Relaxed structures from a DFT study of these cases:
- the reaction Hf(HCOO)2* + F* + HCOOH(g) → Hf(HCOO)3* + HF(g) at a top Hf atom (originally bonded to already come out onto the surface, 6.3 Å from its site, and has 6 F) on fluorinated monoclinic HfO2(-111), with 18.3 F per nm²
- the reaction Hf(HCOO)3* + F* → Hf vacancy + HfF(HCOO)3(g) at a top Hf atom (originally bonded to already come out onto the surface, 6.3 Å from its site, and has 6 F) on fluorinated monoclinic HfO2(-111), with 18.3 F per nm²
- the reaction Hf* + 4 F* → Hf vacancy + HfF4(g) at a top Hf atom (originally bonded to already come out onto the surface, 6.3 Å from its site, and has 6 F) on fluorinated monoclinic HfO2(-111), with 18.3 F per nm²
- the reaction Hf* + 4 F* + 3 HCOOH(g) → Hf vacancy + HfF(HCOO)3(g) + 3 HF(g) at a top Hf atom (originally bonded to already come out onto the surface, 6.3 Å from its site, and has 6 F) on fluorinated monoclinic HfO2(-111), with 18.3 F per nm²
- a top Hf atom (originally bonded to already come out onto the surface, 6.3 Å from its site, and has 6 F) carrying 2 HCOO (the surface has 2 F fewer) on fluorinated monoclinic HfO2(-111), with 18.3 F per nm²
- a top Hf atom (originally bonded to already come out onto the surface, 6.3 Å from its site, and has 6 F) carrying 3 HCOO (the surface has 3 F fewer) on fluorinated monoclinic HfO2(-111), with 18.3 F per nm²

They can include metastable forms and reference structures, such as a clean host or a free molecule. Learned potentials proposed many of the starting structures, and made any amorphous part.

A slab (C3F45H3Hf36O54), relaxed in r2SCAN+rVV10 with the first 48 atoms held:
141
Lattice="11.8704 0 0 -4.9449 11.0328 0 0 0 30" pbc="T T F"
F 9.338 1.95 6.002
F 3.736 5.632 6
F -1.868 9.308 6
F 6.496 1.331 6.55
F 0.893 5.012 6.549
F 7.156 8.689 6.55
F 2.478 2.904 6.79
F 8.741 6.584 6.793
F 3.136 10.257 6.793
F -0.059 2.375 6.91
F 6.208 6.051 6.912
F 0.603 9.726 6.913
F 7.902 3.656 7.112
F 2.297 7.333 7.113
F -3.308 11.009 7.113
F 10.588 0.273 7.436
F 4.982 3.952 7.436
F -0.624 7.63 7.437
O 4.238 0.622 7.831
Hf 9.644 2.478 7.787
O -1.368 4.301 7.831
Hf 4.039 6.155 7.787
O 4.898 7.978 7.832
Hf -1.566 9.832 7.787
Hf 6.326 0.195 8.047
Hf 0.721 3.875 8.045
Hf 6.986 7.552 8.046
Hf 3.796 2.488 8.232
Hf -1.809 6.166 8.234
Hf 4.457 9.844 8.233
F 8.348 0.873 8.5
F 2.743 4.551 8.499
F -2.862 8.229 8.502
Hf 0.484 0.349 8.714
Hf 6.749 4.027 8.713
Hf 1.143 7.705 8.713
F 1.806 2.053 8.871
O 5.873 2.157 8.941
F 8.072 5.729 8.873
O 0.267 5.835 8.941
F 2.467 9.407 8.875
O 6.533 9.512 8.942
O -0.677 2.062 9.205
O 5.588 5.74 9.205
O -0.017 9.419 9.206
O 8.494 3.226 9.455
O 2.889 6.904 9.455
O -2.716 10.583 9.456
O 3.791 2.919 10.173
O -1.795 6.544 10.172
O 4.473 10.267 10.172
O 6.579 0.2 10.477
O 0.975 3.865 10.498
O 7.27 7.568 10.477
O 0.22 0.232 10.797
O 6.465 3.94 10.818
O 0.887 7.617 10.824
Hf 5.448 1.99 11.111
Hf -0.086 5.628 11.089
Hf 6.161 9.341 11.125
O 4.189 0.416 11.282
Hf -0.333 2.249 11.305
Hf 5.977 6 11.296
O 4.874 7.787 11.257
Hf 0.38 9.674 11.333
O -1.364 4.057 11.443
O 9.557 1.7 11.473
Hf 8.503 3.507 11.511
O 4.027 5.365 11.519
Hf 2.939 7.156 11.496
Hf -2.678 10.811 11.51
O -1.563 9.039 11.553
Hf 8.338 0.12 11.679
Hf 2.747 3.796 11.745
Hf -2.857 7.458 11.703
O 1.731 1.874 11.997
O 8.029 5.559 11.979
O 2.466 9.232 12.016
O 7.17 1.913 12.314
O 1.668 5.59 12.344
O -3.952 9.241 12.363
O -1.142 6.543 12.585
O 4.375 2.863 12.677
O 5.15 10.278 12.656
O -0.457 1.623 13.342
O 5.996 6.262 13.343
O 0.535 10.081 13.372
O 8.544 3.668 13.578
O 3.308 7.383 13.557
O -2.342 10.995 13.642
O 8.099 0.146 13.87
O 2.25 3.597 13.926
O -3.161 7.194 13.853
F 0.853 7.515 13.862
Hf 1.437 1.655 14.085
Hf 7.681 5.42 14.138
Hf 2.276 9.156 14.116
F 6.199 3.787 14.182
F 0.003 4.972 14.217
Hf 10.202 0.239 14.458
F 5.457 1.397 14.479
Hf 7.55 2.083 14.475
Hf -1.13 6.767 14.543
Hf 1.912 5.728 14.62
F 6.393 8.511 14.557
Hf 4.245 3.334 14.714
Hf -3.427 9.098 14.692
F -4.609 10.783 14.658
O -1.369 8.723 14.813
O 3.906 5.284 14.937
Hf 4.873 7.127 15.027
F 4.148 9.302 15.084
Hf -0.667 10.646 15.085
O 9.447 1.902 15.258
F 3.185 1.685 15.376
F -2.402 5.43 15.463
F 6.556 5.972 15.725
F 1.124 9.569 15.711
F 0.588 1.966 15.807
F 2.627 7.361 15.769
F 7.82 3.652 16
F 0.28 6.6 15.973
F -2.592 10.443 16.047
O 7.097 1.065 16.282
F 8.225 8.115 16.312
F 5.054 3.183 16.447
O 1.739 4.525 16.397
O 5.646 10.825 16.533
O -0.412 4.108 16.839
F 4.618 0.119 16.892
F 4.961 7.511 16.881
Hf 9.613 3.153 16.993
C 0.821 4.009 17.083
C 7.298 1.207 17.514
C 10.933 0.387 17.584
O 10.753 1.609 17.842
O 8.202 1.923 18.012
H 1.131 3.446 17.97
H 6.642 0.653 18.192
F 9.179 4.439 18.307
H 6.486 10.82 18.354

A slab (C3F45H3Hf36O54), relaxed in r2SCAN+rVV10 with the first 48 atoms held:
141
Lattice="11.8704 0 0 -4.9449 11.0328 0 0 0 30" pbc="T T F"
F 9.338 1.95 6.002
F 3.736 5.632 6
F -1.868 9.308 6
F 6.496 1.331 6.55
F 0.893 5.012 6.549
F 7.156 8.689 6.55
F 2.478 2.904 6.79
F 8.741 6.584 6.793
F 3.136 10.257 6.793
F -0.059 2.375 6.91
F 6.208 6.051 6.912
F 0.603 9.726 6.913
F 7.902 3.656 7.112
F 2.297 7.333 7.113
F -3.308 11.009 7.113
F 10.588 0.273 7.436
F 4.982 3.952 7.436
F -0.624 7.63 7.437
O 4.238 0.622 7.831
Hf 9.644 2.478 7.787
O -1.368 4.301 7.831
Hf 4.039 6.155 7.787
O 4.898 7.978 7.832
Hf -1.566 9.832 7.787
Hf 6.326 0.195 8.047
Hf 0.721 3.875 8.045
Hf 6.986 7.552 8.046
Hf 3.796 2.488 8.232
Hf -1.809 6.166 8.234
Hf 4.457 9.844 8.233
F 8.348 0.873 8.5
F 2.743 4.551 8.499
F -2.862 8.229 8.502
Hf 0.484 0.349 8.714
Hf 6.749 4.027 8.713
Hf 1.143 7.705 8.713
F 1.806 2.053 8.871
O 5.873 2.157 8.941
F 8.072 5.729 8.873
O 0.267 5.835 8.941
F 2.467 9.407 8.875
O 6.533 9.512 8.942
O -0.677 2.062 9.205
O 5.588 5.74 9.205
O -0.017 9.419 9.206
O 8.494 3.226 9.455
O 2.889 6.904 9.455
O -2.716 10.583 9.456
O 3.79 2.924 10.179
O -1.795 6.54 10.178
O 4.48 10.28 10.16
O 6.563 0.21 10.466
O 0.978 3.848 10.505
O 7.284 7.57 10.473
O 0.225 0.237 10.788
O 6.47 3.946 10.818
O 0.871 7.613 10.821
Hf 5.44 1.998 11.113
Hf -0.076 5.625 11.099
Hf 6.164 9.324 11.096
O 4.872 7.782 11.197
O 4.176 0.423 11.295
Hf -0.333 2.237 11.304
Hf 5.979 6.006 11.289
Hf 0.365 9.679 11.325
O 9.563 1.696 11.488
Hf 8.511 3.51 11.512
O -1.354 4.045 11.462
O 4.047 5.367 11.544
Hf 2.931 7.152 11.5
Hf -2.692 10.823 11.515
O -1.577 9.05 11.564
Hf 8.322 0.118 11.653
Hf -2.852 7.466 11.708
Hf 2.754 3.806 11.768
O 1.742 1.882 12.036
O 8.039 5.56 11.982
O 2.425 9.239 11.972
O 7.177 1.918 12.303
O 1.673 5.589 12.32
O -3.974 9.271 12.361
O -1.143 6.535 12.601
O 5.119 10.229 12.62
O 4.402 2.846 12.699
O -0.407 1.447 13.321
O 6.05 6.371 13.329
O 0.507 10.094 13.374
O 3.37 7.484 13.514
O 8.551 3.672 13.586
O -2.425 10.979 13.682
O 8.084 0.095 13.809
O -3.169 7.262 13.844
O 2.267 3.59 13.923
F 0.872 7.486 13.923
Hf 1.422 1.673 14.105
Hf 7.717 5.447 14.125
Hf 2.257 9.161 14.08
F 6.233 3.814 14.22
F 0.002 4.943 14.254
Hf 10.229 0.059 14.424
Hf 7.601 2.052 14.432
F 6.33 8.734 14.518
F 5.561 1.415 14.622
Hf -1.125 6.771 14.561
Hf 4.27 3.357 14.737
Hf -3.41 9.174 14.68
O 3.969 5.315 14.806
Hf 1.902 5.651 14.762
O -1.364 8.725 14.848
Hf 4.884 7.145 14.958
O 9.511 1.785 15.137
F 4.082 9.301 15.125
Hf -0.627 10.648 15.143
F -4.592 10.91 15.064
F 3.208 1.666 15.356
F -2.459 5.504 15.439
F 6.576 5.971 15.704
F 1.147 9.565 15.715
F 2.678 7.311 15.772
O 0.53 2.321 15.859
F 0.253 6.51 16.031
F 7.824 3.337 16.093
F -2.479 10.436 16.115
F 7.515 0.925 16.313
F 8.108 8.229 16.3
F 1.99 4.576 16.35
F 4.982 3.276 16.504
O 5.256 10.932 16.657
F 5.05 7.597 16.818
F 4.752 0.203 16.889
C 0.372 2.396 17.102
Hf 9.08 1.976 17.205
O -0.745 2.298 17.659
H 1.25 2.562 17.736
C 4.853 10.486 17.786
H 5.008 9.434 18.043
O 9.138 3.839 18.313
O 9.228 0.259 18.556
O 7.515 2.426 18.663
C 8.051 3.541 18.905
H 7.597 4.246 19.609

A slab (C3F45H3Hf36O54), relaxed in r2SCAN+rVV10 with the first 48 atoms held:
141
Lattice="11.8704 0 0 -4.9449 11.0328 0 0 0 30" pbc="T T F"
F 9.338 1.95 6.002
F 3.736 5.632 6
F -1.868 9.308 6
F 6.496 1.331 6.55
F 0.893 5.012 6.549
F 7.156 8.689 6.55
F 2.478 2.904 6.79
F 8.741 6.584 6.793
F 3.136 10.257 6.793
F -0.059 2.375 6.91
F 6.208 6.051 6.912
F 0.603 9.726 6.913
F 7.902 3.656 7.112
F 2.297 7.333 7.113
F -3.308 11.009 7.113
F 10.588 0.273 7.436
F 4.982 3.952 7.436
F -0.624 7.63 7.437
O 4.238 0.622 7.831
Hf 9.644 2.478 7.787
O -1.368 4.301 7.831
Hf 4.039 6.155 7.787
O 4.898 7.978 7.832
Hf -1.566 9.832 7.787
Hf 6.326 0.195 8.047
Hf 0.721 3.875 8.045
Hf 6.986 7.552 8.046
Hf 3.796 2.488 8.232
Hf -1.809 6.166 8.234
Hf 4.457 9.844 8.233
F 8.348 0.873 8.5
F 2.743 4.551 8.499
F -2.862 8.229 8.502
Hf 0.484 0.349 8.714
Hf 6.749 4.027 8.713
Hf 1.143 7.705 8.713
F 1.806 2.053 8.871
O 5.873 2.157 8.941
F 8.072 5.729 8.873
O 0.267 5.835 8.941
F 2.467 9.407 8.875
O 6.533 9.512 8.942
O -0.677 2.062 9.205
O 5.588 5.74 9.205
O -0.017 9.419 9.206
O 8.494 3.226 9.455
O 2.889 6.904 9.455
O -2.716 10.583 9.456
O 3.788 2.924 10.175
O -1.797 6.541 10.176
O 4.479 10.271 10.166
O 6.57 0.207 10.467
O 0.976 3.85 10.501
O 7.284 7.567 10.487
O 0.224 0.237 10.794
O 6.47 3.945 10.818
O 0.876 7.617 10.819
Hf 5.438 1.995 11.108
Hf -0.078 5.626 11.094
Hf 6.164 9.331 11.113
O 4.878 7.783 11.221
O 4.18 0.421 11.281
Hf -0.339 2.243 11.306
Hf 5.986 6.002 11.301
Hf 0.371 9.677 11.323
O 9.557 1.694 11.471
Hf 8.51 3.507 11.508
O -1.359 4.049 11.451
O 4.047 5.367 11.542
Hf 2.935 7.154 11.497
Hf -2.685 10.819 11.515
O -1.573 9.046 11.56
Hf 8.329 0.116 11.661
Hf -2.85 7.461 11.714
Hf 2.75 3.811 11.757
O 1.728 1.882 12.035
O 8.049 5.544 11.997
O 2.44 9.236 11.983
O 7.169 1.914 12.3
O 1.671 5.595 12.315
O -3.96 9.271 12.369
O -1.137 6.536 12.595
O 5.131 10.251 12.64
O 4.385 2.848 12.688
O -0.451 1.545 13.345
O 6.064 6.345 13.337
O 0.512 10.089 13.366
O 3.348 7.447 13.525
O 8.578 3.632 13.589
O -2.375 11.012 13.665
O 8.077 0.118 13.831
O -3.161 7.242 13.849
O 2.261 3.605 13.909
F 0.864 7.503 13.908
Hf 1.42 1.692 14.089
Hf 7.731 5.42 14.149
Hf 2.254 9.155 14.084
F 6.221 3.81 14.16
F 0.015 4.958 14.253
Hf 7.567 2.058 14.423
Hf 10.228 0.106 14.46
F 6.357 8.684 14.508
F 5.517 1.415 14.559
Hf -1.115 6.78 14.555
Hf 4.259 3.365 14.721
Hf 1.922 5.688 14.726
Hf -3.407 9.155 14.683
O 3.978 5.321 14.822
O -1.358 8.735 14.838
F -4.545 10.916 14.891
Hf 4.9 7.156 14.962
F 4.09 9.306 15.089
Hf -0.645 10.665 15.115
O 9.423 1.722 15.301
F 3.173 1.708 15.378
F -2.421 5.505 15.444
F 6.582 5.988 15.708
F 1.166 9.631 15.712
F 2.65 7.355 15.764
O 0.461 2.28 15.866
F 7.832 3.605 15.999
F 0.259 6.532 16.024
F -2.508 10.443 16.095
F 1.984 4.594 16.315
F 8.143 8.198 16.299
F 7.29 1.28 16.388
F 5.046 3.273 16.461
O 5.63 10.548 16.532
F 5.014 7.569 16.826
F 4.709 0.221 16.869
C 0.227 2.623 17.044
Hf 8.897 2.328 17.254
O -0.933 2.675 17.538
H 1.062 2.897 17.695
C 5.114 10.569 17.666
O 9.344 0.485 18.111
H 5.297 9.719 18.33
O 8.854 4.159 18.432
O 7.476 2.523 18.88
C 7.88 3.703 19.105
H 7.395 4.321 19.867

A slab (C3F45H3Hf36O54), relaxed in r2SCAN+rVV10 with the first 48 atoms held:
141
Lattice="11.8704 0 0 -4.9449 11.0328 0 0 0 30" pbc="T T F"
F 9.338 1.95 6.002
F 3.736 5.632 6
F -1.868 9.308 6
F 6.496 1.331 6.55
F 0.893 5.012 6.549
F 7.156 8.689 6.55
F 2.478 2.904 6.79
F 8.741 6.584 6.793
F 3.136 10.257 6.793
F -0.059 2.375 6.91
F 6.208 6.051 6.912
F 0.603 9.726 6.913
F 7.902 3.656 7.112
F 2.297 7.333 7.113
F -3.308 11.009 7.113
F 10.588 0.273 7.436
F 4.982 3.952 7.436
F -0.624 7.63 7.437
O 4.238 0.622 7.831
Hf 9.644 2.478 7.787
O -1.368 4.301 7.831
Hf 4.039 6.155 7.787
O 4.898 7.978 7.832
Hf -1.566 9.832 7.787
Hf 6.326 0.195 8.047
Hf 0.721 3.875 8.045
Hf 6.986 7.552 8.046
Hf 3.796 2.488 8.232
Hf -1.809 6.166 8.234
Hf 4.457 9.844 8.233
F 8.348 0.873 8.5
F 2.743 4.551 8.499
F -2.862 8.229 8.502
Hf 0.484 0.349 8.714
Hf 6.749 4.027 8.713
Hf 1.143 7.705 8.713
F 1.806 2.053 8.871
O 5.873 2.157 8.941
F 8.072 5.729 8.873
O 0.267 5.835 8.941
F 2.467 9.407 8.875
O 6.533 9.512 8.942
O -0.677 2.062 9.205
O 5.588 5.74 9.205
O -0.017 9.419 9.206
O 8.494 3.226 9.455
O 2.889 6.904 9.455
O -2.716 10.583 9.456
O 3.789 2.909 10.18
O -1.808 6.584 10.167
O 4.483 10.273 10.179
O 6.598 0.212 10.486
O 0.978 3.807 10.467
O 7.286 7.568 10.503
O 0.225 0.261 10.805
O 6.481 3.933 10.817
O 0.857 7.635 10.803
Hf 5.478 1.985 11.082
Hf -0.086 5.64 11.073
Hf 6.162 9.318 11.106
Hf -0.299 2.295 11.238
O 4.886 7.77 11.222
O 4.189 0.425 11.262
O -1.377 4.073 11.317
Hf 5.978 5.992 11.319
Hf 0.365 9.673 11.289
Hf 8.536 3.512 11.518
Hf 2.921 7.128 11.513
Hf -2.679 10.829 11.513
O 9.627 1.692 11.555
O 4.059 5.344 11.567
O -1.583 9.048 11.569
Hf 8.366 0.109 11.72
Hf -2.864 7.468 11.743
Hf 2.738 3.818 11.773
O 8.012 5.543 12.028
O 2.402 9.224 11.977
O 1.721 1.83 12.116
O 1.665 5.583 12.125
O 7.223 1.904 12.324
O -3.98 9.293 12.376
O -1.18 6.497 12.602
O 4.44 2.837 12.651
O 5.163 10.232 12.675
F -0.302 2.404 13.355
O 5.967 6.257 13.394
O 0.43 10.043 13.36
O 3.437 7.514 13.523
O 8.73 3.647 13.591
O -2.286 10.98 13.672
O 2.396 3.638 13.924
O -3.204 7.31 13.873
F 0.792 7.517 13.945
O 3.108 11.022 13.853
Hf 2.18 9.064 14.052
Hf 1.434 1.67 14.201
F 0.083 4.983 14.241
Hf 7.695 5.365 14.162
Hf 7.688 2.102 14.417
O 6.391 3.725 14.366
F 5.57 1.317 14.537
Hf -1.111 6.791 14.547
O 0.214 0.057 14.626
Hf 4.485 3.28 14.607
F 6.146 8.706 14.625
Hf -3.503 9.284 14.653
Hf 5.16 10.644 14.655
F 9.699 1.592 14.853
O -1.42 8.739 14.935
Hf 4.751 6.929 15.024
Hf -0.661 10.605 15.014
O 3.926 5.092 15.224
F 3.291 1.705 15.344
Hf 1.763 5.072 15.447
F -2.445 5.549 15.447
F 3.832 9.137 15.353
F 0.888 2.885 15.726
F 2.484 6.974 15.746
F 1.094 9.558 15.733
F 6.626 6.034 15.767
F 7.362 0.881 16.14
F -2.502 10.587 16.077
O 8.15 3.359 16.193
F 0.113 6.288 16.181
F 7.963 8.477 16.328
O 5.206 2.911 16.693
O 5.038 10.802 16.774
F 4.871 7.448 16.874
F 4.903 0.261 16.956
F 2.072 4.537 17.233
C 8.285 3.4 17.43
C 4.771 3.105 17.871
H 8.848 4.238 17.857
C 4.518 10.448 17.863
Hf 6.542 0.914 18.018
H 4.023 3.88 18.062
O 7.815 2.558 18.255
O 3.402 10.828 18.302
H 5.089 9.756 18.493
O 5.195 2.4 18.82
F 1.088 10.917 19.511

A slab (C3F45H3Hf36O54), relaxed in r2SCAN+rVV10 with the first 48 atoms held:
141
Lattice="11.8704 0 0 -4.9449 11.0328 0 0 0 30" pbc="T T F"
F 9.338 1.95 6.002
F 3.736 5.632 6
F -1.868 9.308 6
F 6.496 1.331 6.55
F 0.893 5.012 6.549
F 7.156 8.689 6.55
F 2.478 2.904 6.79
F 8.741 6.584 6.793
F 3.136 10.257 6.793
F -0.059 2.375 6.91
F 6.208 6.051 6.912
F 0.603 9.726 6.913
F 7.902 3.656 7.112
F 2.297 7.333 7.113
F -3.308 11.009 7.113
F 10.588 0.273 7.436
F 4.982 3.952 7.436
F -0.624 7.63 7.437
O 4.238 0.622 7.831
Hf 9.644 2.478 7.787
O -1.368 4.301 7.831
Hf 4.039 6.155 7.787
O 4.898 7.978 7.832
Hf -1.566 9.832 7.787
Hf 6.326 0.195 8.047
Hf 0.721 3.875 8.045
Hf 6.986 7.552 8.046
Hf 3.796 2.488 8.232
Hf -1.809 6.166 8.234
Hf 4.457 9.844 8.233
F 8.348 0.873 8.5
F 2.743 4.551 8.499
F -2.862 8.229 8.502
Hf 0.484 0.349 8.714
Hf 6.749 4.027 8.713
Hf 1.143 7.705 8.713
F 1.806 2.053 8.871
O 5.873 2.157 8.941
F 8.072 5.729 8.873
O 0.267 5.835 8.941
F 2.467 9.407 8.875
O 6.533 9.512 8.942
O -0.677 2.062 9.205
O 5.588 5.74 9.205
O -0.017 9.419 9.206
O 8.494 3.226 9.455
O 2.889 6.904 9.455
O -2.716 10.583 9.456
O 3.785 2.906 10.191
O -1.798 6.57 10.171
O 4.481 10.287 10.166
O 6.59 0.214 10.474
O 0.993 3.841 10.497
O 7.276 7.556 10.48
O 0.211 0.258 10.806
O 6.482 3.935 10.813
O 0.868 7.618 10.813
Hf 5.459 1.993 11.088
Hf -0.079 5.648 11.099
Hf 6.163 9.314 11.09
O 4.874 7.771 11.206
O 4.197 0.425 11.281
Hf -0.275 2.294 11.255
O -1.372 4.078 11.327
Hf 5.968 5.99 11.296
Hf 0.36 9.672 11.295
Hf 8.549 3.512 11.503
O 4.035 5.347 11.539
Hf 2.926 7.128 11.513
O -1.58 9.043 11.545
Hf -2.687 10.84 11.517
O 9.631 1.693 11.584
Hf 8.357 0.101 11.695
Hf -2.857 7.47 11.724
Hf 2.738 3.795 11.816
O 8.02 5.54 12.006
O 2.401 9.232 11.977
O 1.743 1.832 12.07
O 7.21 1.902 12.302
O 1.66 5.58 12.262
O -3.977 9.269 12.329
O -1.168 6.529 12.62
O 5.108 10.201 12.635
O 4.479 2.887 12.703
F -0.264 2.425 13.348
O 5.966 6.258 13.354
O 0.427 9.98 13.372
O 3.419 7.523 13.52
O 8.681 3.65 13.603
O -2.259 10.943 13.628
O 8.028 0 13.876
O -3.22 7.306 13.859
O 2.329 3.613 13.97
F 0.838 7.415 14.003
Hf 7.656 5.388 14.121
Hf 2.184 9.085 14.07
Hf 1.45 1.626 14.265
F -0.047 4.945 14.288
Hf 7.66 2.081 14.351
O -4.742 11.024 14.38
F 6.16 8.694 14.528
F 5.622 1.29 14.579
O 6.438 3.725 14.608
Hf -1.195 6.785 14.586
Hf -3.521 9.289 14.603
Hf 5.185 10.697 14.591
Hf 4.46 3.342 14.69
F 9.671 1.621 14.845
O 3.943 5.235 14.988
Hf 1.799 5.446 15.023
Hf 4.808 7.046 15.022
O -1.441 8.742 14.98
Hf -0.682 10.617 15.029
F 3.351 1.682 15.285
F 3.909 9.196 15.337
F 9.336 5.503 15.445
F 6.631 6.116 15.736
F 1.143 9.639 15.732
F 2.582 7.195 15.785
F 0.716 2.243 15.899
F -2.658 10.675 15.969
F 0.122 6.458 16.119
F 7.514 1.619 16.334
F 7.916 8.51 16.291
F 1.9 4.517 16.642
O 5.433 10.719 16.674
O 4.862 3.181 16.764
F 4.897 7.431 16.908
O 4.654 0.135 17.016
C 5.416 3.84 17.677
F 9.202 3.042 17.833
H 5.011 4.826 17.942
C 5.042 10.566 17.854
C 0.264 10.941 18.116
O 6.412 3.435 18.326
O 9.043 0.179 18.374
Hf 7.833 1.891 18.473
H 5.557 9.823 18.471
O 6.189 0.541 18.569
H -0.149 10.141 18.743
F 8.008 2.096 20.342

A slab (C3F45H3Hf36O54), relaxed in r2SCAN+rVV10 with the first 48 atoms held:
141
Lattice="11.8704 0 0 -4.9449 11.0328 0 0 0 30" pbc="T T F"
F 9.338 1.95 6.002
F 3.736 5.632 6
F -1.868 9.308 6
F 6.496 1.331 6.55
F 0.893 5.012 6.549
F 7.156 8.689 6.55
F 2.478 2.904 6.79
F 8.741 6.584 6.793
F 3.136 10.257 6.793
F -0.059 2.375 6.91
F 6.208 6.051 6.912
F 0.603 9.726 6.913
F 7.902 3.656 7.112
F 2.297 7.333 7.113
F -3.308 11.009 7.113
F 10.588 0.273 7.436
F 4.982 3.952 7.436
F -0.624 7.63 7.437
O 4.238 0.622 7.831
Hf 9.644 2.478 7.787
O -1.368 4.301 7.831
Hf 4.039 6.155 7.787
O 4.898 7.978 7.832
Hf -1.566 9.832 7.787
Hf 6.326 0.195 8.047
Hf 0.721 3.875 8.045
Hf 6.986 7.552 8.046
Hf 3.796 2.488 8.232
Hf -1.809 6.166 8.234
Hf 4.457 9.844 8.233
F 8.348 0.873 8.5
F 2.743 4.551 8.499
F -2.862 8.229 8.502
Hf 0.484 0.349 8.714
Hf 6.749 4.027 8.713
Hf 1.143 7.705 8.713
F 1.806 2.053 8.871
O 5.873 2.157 8.941
F 8.072 5.729 8.873
O 0.267 5.835 8.941
F 2.467 9.407 8.875
O 6.533 9.512 8.942
O -0.677 2.062 9.205
O 5.588 5.74 9.205
O -0.017 9.419 9.206
O 8.494 3.226 9.455
O 2.889 6.904 9.455
O -2.716 10.583 9.456
O 3.788 2.911 10.181
O -1.803 6.575 10.17
O 4.482 10.276 10.174
O 6.593 0.214 10.483
O 0.985 3.834 10.474
O 7.278 7.564 10.493
O 0.215 0.255 10.803
O 6.477 3.935 10.817
O 0.866 7.622 10.809
Hf 5.469 1.991 11.088
Hf -0.084 5.645 11.085
Hf 6.162 9.318 11.101
Hf -0.287 2.294 11.244
O 4.875 7.771 11.219
O 4.195 0.423 11.273
O -1.37 4.077 11.331
Hf 5.975 5.992 11.315
Hf 0.362 9.671 11.285
Hf 8.539 3.512 11.515
Hf 2.927 7.124 11.512
Hf -2.684 10.839 11.514
O 9.631 1.693 11.558
O 4.046 5.342 11.564
O -1.582 9.048 11.552
Hf 8.363 0.116 11.709
Hf -2.863 7.471 11.734
Hf 2.726 3.796 11.782
O 8.021 5.541 12.014
O 2.407 9.223 11.974
O 1.726 1.835 12.074
O 1.655 5.578 12.229
O 7.217 1.91 12.314
O -3.974 9.284 12.353
O -1.159 6.531 12.608
O 4.412 2.84 12.666
O 5.142 10.224 12.665
F -0.293 2.382 13.349
O 6.001 6.312 13.369
O 0.431 9.99 13.362
O 3.405 7.493 13.532
O 8.71 3.649 13.59
O -2.269 10.963 13.659
O 8.037 0.002 13.842
O -3.208 7.305 13.863
O 2.326 3.63 13.956
F 0.863 7.407 14.006
Hf 7.677 5.361 14.148
Hf 2.199 9.091 14.051
Hf 1.433 1.646 14.251
O 6.357 3.738 14.348
F -0.022 4.943 14.279
Hf 7.652 2.11 14.412
F 5.569 1.316 14.519
O -4.721 11.022 14.529
Hf 4.435 3.336 14.622
Hf -1.167 6.792 14.564
F 6.179 8.711 14.588
Hf -3.493 9.28 14.632
Hf 5.183 10.695 14.629
F 9.674 1.617 14.846
O -1.41 8.741 14.929
O 3.953 5.217 15.024
Hf 1.816 5.451 15.042
Hf 4.827 7.029 15.023
Hf -0.661 10.616 15.005
F 3.318 1.697 15.322
F 3.903 9.171 15.305
F -2.49 5.557 15.469
F 1.109 9.575 15.728
F 6.623 6.039 15.758
F 2.608 7.172 15.828
F 0.718 2.311 15.885
F 7.353 0.885 16.141
F 0.143 6.436 16.121
F -2.501 10.595 16.06
O 8.095 3.364 16.194
F 7.977 8.471 16.311
O 5.106 3.02 16.68
F 1.942 4.503 16.664
O 5.076 10.818 16.752
F 4.916 0.279 16.949
F 4.964 7.503 16.884
C 8.244 3.403 17.429
C 4.674 3.072 17.869
H 8.805 4.244 17.852
C 4.58 10.49 17.857
Hf 6.562 0.878 18.028
H 3.867 3.766 18.124
O 7.786 2.556 18.258
O 3.447 10.837 18.287
H 5.184 9.854 18.513
O 5.156 2.337 18.764
F 1.125 10.874 19.52
